Relaxed structures: Fm-3m Au(111) on Pm-3m Sr3BiN(100)

15 cells of Au(111) on 4 of Sr3BiN(100), with [31-4] along [001]; the film is strained by +1.4% and −2.5% in the plane and +0.8% along its normal. The learned potential PET-MAD placed the film on the substrate, for up to three pairs of terminations. DFT then relaxed up to 6 Å on each side of the interface, with the rest of the substrate held and the rest of the film rigid, and the same atoms of each slab alone.

The interface (Au75Bi20N20Sr60), relaxed in r2SCAN+rVV10:
175
Lattice="0 10.4183 0 -10.4183 0 0 0 0 51.2" pbc="T T F"
Sr -3.163 0.001 6.54
Sr -3.163 5.21 6.54
N -2.515 2.593 6.629
N -2.515 7.802 6.629
Sr -0.294 2.605 6.659
Sr -0.294 7.814 6.659
Bi -10.411 5.207 8.985
Bi -10.411 10.416 8.985
Sr -2.956 2.603 9.066
Sr -2.956 7.812 9.066
Sr -7.599 2.603 9.15
Sr -7.599 7.812 9.15
Bi -5.247 5.207 9.311
Bi -5.247 10.416 9.311
N -7.813 2.603 11.605
Sr -0.031 2.604 11.571
N -7.813 7.812 11.605
Sr -0.031 7.813 11.571
Sr -7.842 0 11.678
Sr -2.582 0 11.669
N -2.599 2.602 11.74
Sr -7.842 5.209 11.678
Sr -2.582 5.209 11.669
N -2.599 7.811 11.74
Sr -5.191 2.604 11.8
Sr -5.191 7.813 11.8
Bi -5.209 0 14.288
Bi 0 0 14.288
Sr -7.814 2.605 14.288
Sr -2.605 2.605 14.288
Bi -5.209 5.209 14.288
Bi 0 5.209 14.288
Sr -7.814 7.814 14.288
Sr -2.605 7.814 14.288
Sr -7.814 0 16.893
Sr -2.605 0 16.893
N -7.814 2.605 16.893
Sr -5.209 2.605 16.893
N -2.605 2.605 16.893
Sr 0 2.605 16.893
Sr -7.814 5.209 16.893
Sr -2.605 5.209 16.893
N -7.814 7.814 16.893
Sr -5.209 7.814 16.893
N -2.605 7.814 16.893
Sr 0 7.814 16.893
Bi -5.209 0 19.497
Bi 0 0 19.497
Sr -7.814 2.605 19.497
Sr -2.605 2.605 19.497
Bi -5.209 5.209 19.497
Bi 0 5.209 19.497
Sr -7.814 7.814 19.497
Sr -2.605 7.814 19.497
Sr -7.814 0 22.102
Sr -2.605 0 22.102
N -7.814 2.605 22.102
Sr -5.209 2.605 22.102
N -2.605 2.605 22.102
Sr 0 2.605 22.102
Sr -7.814 5.209 22.102
Sr -2.605 5.209 22.102
N -7.814 7.814 22.102
Sr -5.209 7.814 22.102
N -2.605 7.814 22.102
Sr 0 7.814 22.102
Bi -5.209 0 24.706
Bi 0 0 24.706
Sr -7.814 2.605 24.706
Sr -2.605 2.605 24.706
Bi -5.209 5.209 24.706
Bi 0 5.209 24.706
Sr -7.814 7.814 24.706
Sr -2.605 7.814 24.706
Sr -10.417 2.603 27.195
Sr -10.402 7.821 27.2
Sr -7.787 0.004 27.327
Sr -2.635 0.005 27.331
N -7.816 2.61 27.282
Sr -7.784 5.211 27.299
Sr -2.639 5.209 27.327
N -7.799 7.814 27.284
N -2.599 2.604 27.394
Sr -5.211 7.818 27.432
N -2.596 7.818 27.387
Sr -5.221 2.6 27.451
Bi -0.033 5.227 29.574
Bi -0.023 10.415 29.591
Sr -2.361 2.607 29.9
Sr -8.102 2.651 29.894
Bi -5.216 5.186 29.903
Sr -8.006 7.795 29.893
Sr -2.335 7.825 29.871
Bi -5.231 10.415 29.937
Sr -5.325 7.719 32.324
Sr -8.491 10.362 32.345
N -7.939 2.643 32.363
Sr -5.49 2.599 32.37
Sr -8.713 5.323 32.446
N -7.743 7.821 32.384
Au -8.606 2.509 34.335
Au -7.589 8.096 34.521
Au -3.808 1.178 34.911
Au -1.016 1.882 34.924
Au -3.085 3.909 34.858
Au -2.534 6.724 34.862
Au -1.798 9.517 34.896
Au -6.542 0.414 34.991
Au -0.345 4.635 35.001
Au -5.199 5.98 35.014
Au -10.263 7.394 34.962
Au -4.527 8.829 35.072
Au -5.877 3.259 35.236
Au -9.513 10.227 35.165
Au -7.913 5.275 35.268
Au -7.766 9.655 37.325
Au -2.212 0.642 37.393
Au -9.867 1.41 37.405
Au -7.14 2.026 37.404
Au -1.533 3.43 37.387
Au -9.181 4.113 37.424
Au -3.574 5.516 37.411
Au -0.837 6.213 37.413
Au -8.503 6.976 37.383
Au -5.738 7.624 37.366
Au -2.931 8.281 37.413
Au -0.176 8.991 37.45
Au -5.001 10.401 37.445
Au -4.259 2.721 37.451
Au -6.351 4.846 37.527
Au -0.6 0.195 39.781
Au -8.24 0.89 39.781
Au -5.462 1.584 39.781
Au -2.683 2.279 39.781
Au -10.323 2.973 39.781
Au -7.545 3.668 39.781
Au -4.767 4.362 39.781
Au -1.989 5.057 39.781
Au -9.629 5.752 39.781
Au -6.851 6.446 39.781
Au -4.072 7.141 39.781
Au -1.294 7.835 39.781
Au -8.934 8.53 39.781
Au -6.156 9.224 39.781
Au -3.378 9.919 39.781
Au -6.623 0.416 42.173
Au -3.845 1.111 42.173
Au -1.067 1.805 42.173
Au -8.707 2.5 42.173
Au -5.928 3.194 42.173
Au -3.15 3.889 42.173
Au -0.372 4.583 42.173
Au -8.012 5.278 42.173
Au -5.234 5.973 42.173
Au -2.456 6.667 42.173
Au -10.096 7.362 42.173
Au -7.317 8.056 42.173
Au -4.539 8.751 42.173
Au -1.761 9.445 42.173
Au -9.401 10.14 42.173
Au -2.228 0.643 44.625
Au -9.868 1.337 44.625
Au -7.09 2.032 44.625
Au -4.311 2.726 44.625
Au -1.533 3.421 44.625
Au -9.173 4.115 44.625
Au -6.395 4.81 44.625
Au -3.617 5.505 44.625
Au -0.839 6.199 44.625
Au -8.479 6.894 44.625
Au -5.7 7.588 44.625
Au -2.922 8.283 44.625
Au -0.144 8.977 44.625
Au -7.784 9.672 44.625
Au -5.006 10.366 44.625

The strained slab of Fm-3m Au(111) alone (Au75), relaxed in r2SCAN+rVV10:
75
Lattice="0 10.4183 0 -10.4183 0 0 0 0 23.04" pbc="T T F"
Au -6.601 0.435 6.749
Au -3.822 1.129 6.749
Au -1.044 1.825 6.749
Au -8.684 2.519 6.749
Au -5.906 3.213 6.749
Au -3.128 3.908 6.749
Au -0.349 4.603 6.749
Au -7.99 5.297 6.749
Au -5.211 5.992 6.749
Au -2.433 6.686 6.749
Au -10.073 7.381 6.749
Au -7.295 8.075 6.749
Au -4.517 8.77 6.749
Au -1.739 9.465 6.749
Au -9.379 10.159 6.749
Au -2.219 0.645 9.168
Au -9.859 1.34 9.168
Au -7.081 2.035 9.168
Au -4.302 2.729 9.168
Au -1.524 3.424 9.168
Au -9.165 4.119 9.168
Au -6.386 4.813 9.167
Au -3.608 5.507 9.168
Au -0.83 6.202 9.168
Au -8.47 6.897 9.168
Au -5.692 7.591 9.168
Au -2.913 8.286 9.167
Au -0.136 8.98 9.167
Au -7.776 9.675 9.168
Au -4.997 10.369 9.167
Au -0.6 0.177 11.525
Au -8.24 0.872 11.525
Au -5.461 1.567 11.525
Au -2.683 2.261 11.525
Au -10.323 2.956 11.525
Au -7.545 3.65 11.525
Au -4.767 4.345 11.525
Au -1.989 5.039 11.525
Au -9.629 5.734 11.525
Au -6.851 6.428 11.525
Au -4.072 7.123 11.525
Au -1.294 7.818 11.525
Au -8.934 8.512 11.525
Au -6.156 9.207 11.525
Au -3.378 9.901 11.525
Au -6.623 0.399 13.917
Au -3.845 1.093 13.917
Au -1.066 1.788 13.917
Au -8.706 2.482 13.917
Au -5.928 3.177 13.917
Au -3.15 3.871 13.917
Au -0.372 4.566 13.917
Au -8.012 5.26 13.917
Au -5.234 5.955 13.917
Au -2.455 6.649 13.917
Au -10.095 7.344 13.917
Au -7.317 8.039 13.917
Au -4.539 8.733 13.917
Au -1.761 9.428 13.917
Au -9.401 10.122 13.917
Au -2.228 0.625 16.369
Au -9.868 1.319 16.369
Au -7.089 2.014 16.369
Au -4.311 2.709 16.369
Au -1.533 3.403 16.369
Au -9.173 4.098 16.369
Au -6.395 4.792 16.369
Au -3.617 5.487 16.369
Au -0.838 6.181 16.369
Au -8.478 6.876 16.369
Au -5.7 7.57 16.369
Au -2.922 8.265 16.369
Au -0.144 8.96 16.369
Au -7.784 9.654 16.369
Au -5.006 10.349 16.369
